Relaxed structures: Pm-3n Nb3Te(100) on Fm-3m Cu(100)

2 cells of Nb3Te(100) on 9 of Cu(100), with [01-1] along [011]; the film is strained by +1.9% and +1.9% in the plane and −0.8% along its normal. The learned potential PET-MAD placed the film on the substrate, for up to three pairs of terminations. DFT then relaxed up to 6 Å on each side of the interface, with the rest of the substrate held and the rest of the film rigid, and the same atoms of each slab alone.

The interface (63 Cu, 30 Nb and 10 Te atoms), relaxed in r2SCAN+rVV10:
103
Lattice="7.5718 0 0 0 7.5718 0 0 0 38.4" pbc="T T F"
Cu 0 2.523 7.242
Cu 2.524 2.523 7.242
Cu 5.048 2.523 7.242
Cu 0 5.047 7.242
Cu 2.524 5.047 7.242
Cu 5.048 5.047 7.242
Cu 0 7.57 7.242
Cu 2.524 7.57 7.242
Cu 5.048 7.57 7.242
Cu 1.261 1.261 8.96
Cu 3.785 1.261 8.96
Cu 6.309 1.261 8.96
Cu 1.261 3.784 8.96
Cu 3.785 3.784 8.96
Cu 6.309 3.784 8.96
Cu 1.261 6.308 8.96
Cu 3.785 6.308 8.96
Cu 6.309 6.308 8.96
Cu 0.001 0.001 10.737
Cu 2.525 0.001 10.737
Cu 5.048 0.001 10.737
Cu 0.001 2.525 10.737
Cu 2.525 2.525 10.737
Cu 5.048 2.525 10.737
Cu 0.001 5.049 10.737
Cu 2.525 5.049 10.737
Cu 5.048 5.049 10.737
Cu 1.262 1.262 12.491
Cu 3.786 1.262 12.491
Cu 6.31 1.262 12.491
Cu 1.262 3.786 12.491
Cu 3.786 3.786 12.491
Cu 6.31 3.786 12.491
Cu 1.262 6.31 12.491
Cu 3.786 6.31 12.491
Cu 6.31 6.31 12.491
Cu 0.002 7.568 14.215
Cu 2.583 0.016 14.277
Cu 5.013 0.001 14.266
Cu 2.521 2.498 14.323
Cu -0.001 2.557 14.264
Cu 4.993 2.579 14.278
Cu 2.588 4.985 14.261
Cu 7.556 4.986 14.279
Cu 5.073 5.051 14.326
Cu 6.264 1.308 15.842
Cu 1.326 6.247 15.795
Cu 1.177 1.188 16.024
Cu 6.381 6.39 16.022
Cu 1.308 3.659 16.131
Cu 3.904 6.271 16.137
Cu 3.751 1.336 16.219
Cu 3.769 3.807 16.173
Cu 6.238 3.81 16.221
Cu 0.261 5.189 17.537
Cu 2.366 7.314 17.551
Cu 5.359 0.321 17.754
Cu 7.251 2.195 17.769
Cu 2.155 2.255 18.116
Cu 5.319 5.417 18.116
Cu 0.092 7.453 18.096
Cu 2.779 4.794 18.246
Cu 4.652 2.919 18.3
Nb 3.644 0.153 19.55
Nb 7.407 3.938 19.546
Nb 0.832 1.125 20.56
Te 5.572 1.999 20.621
Te 1.744 5.825 20.607
Nb 6.44 6.741 20.57
Nb 2.71 2.974 20.687
Nb 4.595 4.859 20.689
Nb 3.639 0.132 21.994
Nb 7.437 3.929 21.992
Te 1.745 2.018 23.244
Nb 4.596 2.973 23.242
Nb 2.699 4.867 23.245
Te 5.551 5.823 23.246
Nb 0.806 6.762 23.249
Nb 6.489 1.077 23.257
Nb 3.65 0.134 24.554
Nb 7.433 3.918 24.554
Nb 0.804 1.077 25.837
Te 5.54 2.027 25.837
Nb 2.704 2.978 25.84
Nb 4.59 4.862 25.837
Te 1.754 5.813 25.837
Nb 6.49 6.763 25.84
Nb 3.648 0.133 27.179
Nb 7.434 3.919 27.179
Te 1.752 2.024 28.335
Te 5.538 5.81 28.335
Nb 6.485 1.08 28.468
Nb 4.594 2.97 28.47
Nb 2.7 4.865 28.468
Nb 0.808 6.756 28.47
Nb 3.644 0.129 29.854
Nb 7.43 3.915 29.854
Nb 0.854 1.118 30.808
Nb 2.662 2.938 30.804
Nb 4.639 4.904 30.808
Nb 6.448 6.723 30.804
Te 5.533 2.02 31.187
Te 1.747 5.806 31.187

The strained slab of Pm-3n Nb3Te(100) alone (30 Nb and 10 Te atoms), relaxed in r2SCAN+rVV10:
40
Lattice="7.5718 0 0 0 7.5718 0 0 0 25.6" pbc="T T F"
Nb 3.385 0.395 7
Nb 0.295 3.487 6.958
Te 5.574 2.027 7.932
Te 1.754 5.779 7.933
Nb 4.618 4.897 8.213
Nb 6.455 6.733 8.213
Nb 0.861 1.053 8.254
Nb 2.728 2.919 8.253
Nb 3.68 0.1 9.396
Nb 7.459 3.894 9.368
Nb 6.516 1.065 10.681
Nb 4.624 2.94 10.674
Nb 2.715 4.836 10.681
Te 5.568 5.785 10.742
Nb 0.841 6.729 10.674
Te 1.774 2.007 10.752
Nb 3.651 0.129 11.998
Nb 7.475 3.877 11.993
Nb 0.829 1.05 13.286
Te 5.565 2.001 13.286
Nb 2.729 2.951 13.289
Nb 4.615 4.836 13.286
Te 1.779 5.787 13.286
Nb 6.515 6.737 13.289
Nb 3.673 0.107 14.627
Nb 7.459 3.893 14.627
Te 1.777 1.998 15.784
Te 5.563 5.784 15.784
Nb 6.511 1.053 15.917
Nb 4.619 2.944 15.918
Nb 2.725 4.839 15.917
Nb 0.833 6.73 15.918
Nb 3.669 0.103 17.302
Nb 7.455 3.889 17.302
Nb 0.879 1.092 18.257
Nb 2.687 2.911 18.253
Nb 4.665 4.878 18.257
Nb 6.473 6.697 18.253
Te 5.558 1.994 18.636
Te 1.772 5.78 18.636

The interface (63 Cu, 30 Nb and 10 Te atoms), relaxed in r2SCAN+rVV10:
103
Lattice="7.5718 0 0 0 7.5718 0 0 0 38.4" pbc="T T F"
Cu 0 2.523 7.106
Cu 2.524 2.523 7.106
Cu 5.048 2.523 7.106
Cu 0 5.047 7.106
Cu 2.524 5.047 7.106
Cu 5.048 5.047 7.106
Cu 0 7.57 7.106
Cu 2.524 7.57 7.106
Cu 5.048 7.57 7.106
Cu 1.261 1.261 8.824
Cu 3.785 1.261 8.824
Cu 6.309 1.261 8.824
Cu 1.261 3.784 8.824
Cu 3.785 3.784 8.824
Cu 6.309 3.784 8.824
Cu 1.261 6.308 8.824
Cu 3.785 6.308 8.824
Cu 6.309 6.308 8.824
Cu 0.001 0.001 10.602
Cu 2.525 0.001 10.602
Cu 5.048 0.001 10.602
Cu 0.001 2.525 10.602
Cu 2.525 2.525 10.602
Cu 5.048 2.525 10.602
Cu 0.001 5.049 10.602
Cu 2.525 5.049 10.602
Cu 5.048 5.049 10.602
Cu 1.262 1.262 12.356
Cu 3.786 1.262 12.356
Cu 6.31 1.262 12.356
Cu 1.262 3.786 12.356
Cu 3.786 3.786 12.356
Cu 6.31 3.786 12.356
Cu 1.262 6.31 12.356
Cu 3.786 6.31 12.356
Cu 6.31 6.31 12.356
Cu 0.004 0.006 14.131
Cu 2.52 2.519 14.132
Cu 5.027 2.524 14.137
Cu 2.526 5.026 14.137
Cu 5.048 5.048 14.126
Cu 0 5.069 14.136
Cu 5.069 7.57 14.139
Cu 7.555 2.541 14.153
Cu 2.542 7.554 14.154
Cu 1.262 1.263 15.825
Cu 3.816 1.246 15.935
Cu 6.281 1.279 15.939
Cu 1.249 3.815 15.936
Cu 6.248 3.85 15.861
Cu 3.853 6.242 15.867
Cu 1.278 6.28 15.931
Cu 3.728 3.723 15.975
Cu 6.372 6.372 15.975
Cu 7.397 2.705 17.582
Cu 5.057 5.041 17.633
Cu 2.691 7.398 17.57
Cu 0.226 0.232 17.704
Cu 2.296 2.297 17.705
Cu 5.108 0.017 17.83
Cu 4.983 2.496 17.828
Cu 2.508 4.982 17.826
Cu 0.032 5.12 17.822
Te 3.2 3.176 19.947
Te 6.93 6.905 19.948
Nb 2.228 0.336 20.004
Nb 0.34 2.171 20.007
Nb 6.038 4.079 19.954
Nb 4.094 5.997 19.957
Nb 5.065 1.254 20.985
Nb 1.28 5.041 20.984
Nb 0.33 0.301 22.477
Nb 2.232 2.205 22.476
Te 6.957 3.149 22.487
Nb 4.125 4.098 22.493
Nb 6.008 5.98 22.493
Te 3.175 6.93 22.488
Nb 5.067 1.254 23.68
Nb 1.281 5.039 23.679
Nb 2.223 0.311 25.036
Nb 0.339 2.195 25.035
Te 3.174 3.146 25.037
Nb 6.009 4.097 25.036
Nb 4.125 5.981 25.035
Te 6.96 6.932 25.037
Nb 5.068 1.255 26.339
Nb 1.282 5.041 26.339
Te 6.959 3.149 27.587
Te 3.173 6.935 27.587
Nb 0.33 0.307 27.684
Nb 2.231 2.206 27.686
Nb 4.116 4.093 27.684
Nb 6.017 5.992 27.686
Nb 5.069 1.255 28.954
Nb 1.283 5.041 28.954
Nb 2.257 0.285 30.138
Nb 0.308 2.231 30.136
Nb 6.043 4.071 30.138
Nb 4.094 6.017 30.136
Te 3.175 3.148 30.426
Te 6.961 6.934 30.426
Nb 5.063 1.253 31.367
Nb 1.278 5.039 31.367

The strained slab of Pm-3n Nb3Te(100) alone (30 Nb and 10 Te atoms), relaxed in r2SCAN+rVV10:
40
Lattice="7.5718 0 0 0 7.5718 0 0 0 25.6" pbc="T T F"
Te 3.183 3.141 7.008
Te 6.969 6.927 7.008
Nb 2.233 0.309 7.373
Nb 0.341 2.195 7.364
Nb 6.019 4.095 7.373
Nb 4.127 5.981 7.364
Nb 5.077 1.248 8.286
Nb 1.291 5.034 8.286
Nb 0.338 0.297 9.724
Nb 2.242 2.201 9.724
Nb 4.124 4.083 9.724
Nb 6.028 5.987 9.724
Te 6.97 3.141 9.786
Te 3.184 6.927 9.786
Nb 5.075 1.249 10.951
Nb 1.29 5.035 10.951
Nb 2.232 0.307 12.309
Nb 0.348 2.192 12.308
Te 3.182 3.142 12.31
Nb 6.018 4.093 12.309
Nb 4.134 5.978 12.308
Te 6.968 6.928 12.31
Nb 5.076 1.252 13.612
Nb 1.29 5.037 13.612
Te 6.968 3.145 14.861
Te 3.182 6.931 14.861
Nb 0.339 0.303 14.958
Nb 2.24 2.203 14.959
Nb 4.125 4.089 14.958
Nb 6.026 5.989 14.959
Nb 5.078 1.252 16.227
Nb 1.292 5.038 16.227
Nb 2.266 0.281 17.411
Nb 0.317 2.228 17.409
Nb 6.052 4.067 17.411
Nb 4.102 6.013 17.409
Te 3.184 3.145 17.699
Te 6.97 6.931 17.699
Nb 5.072 1.25 18.64
Nb 1.286 5.036 18.64
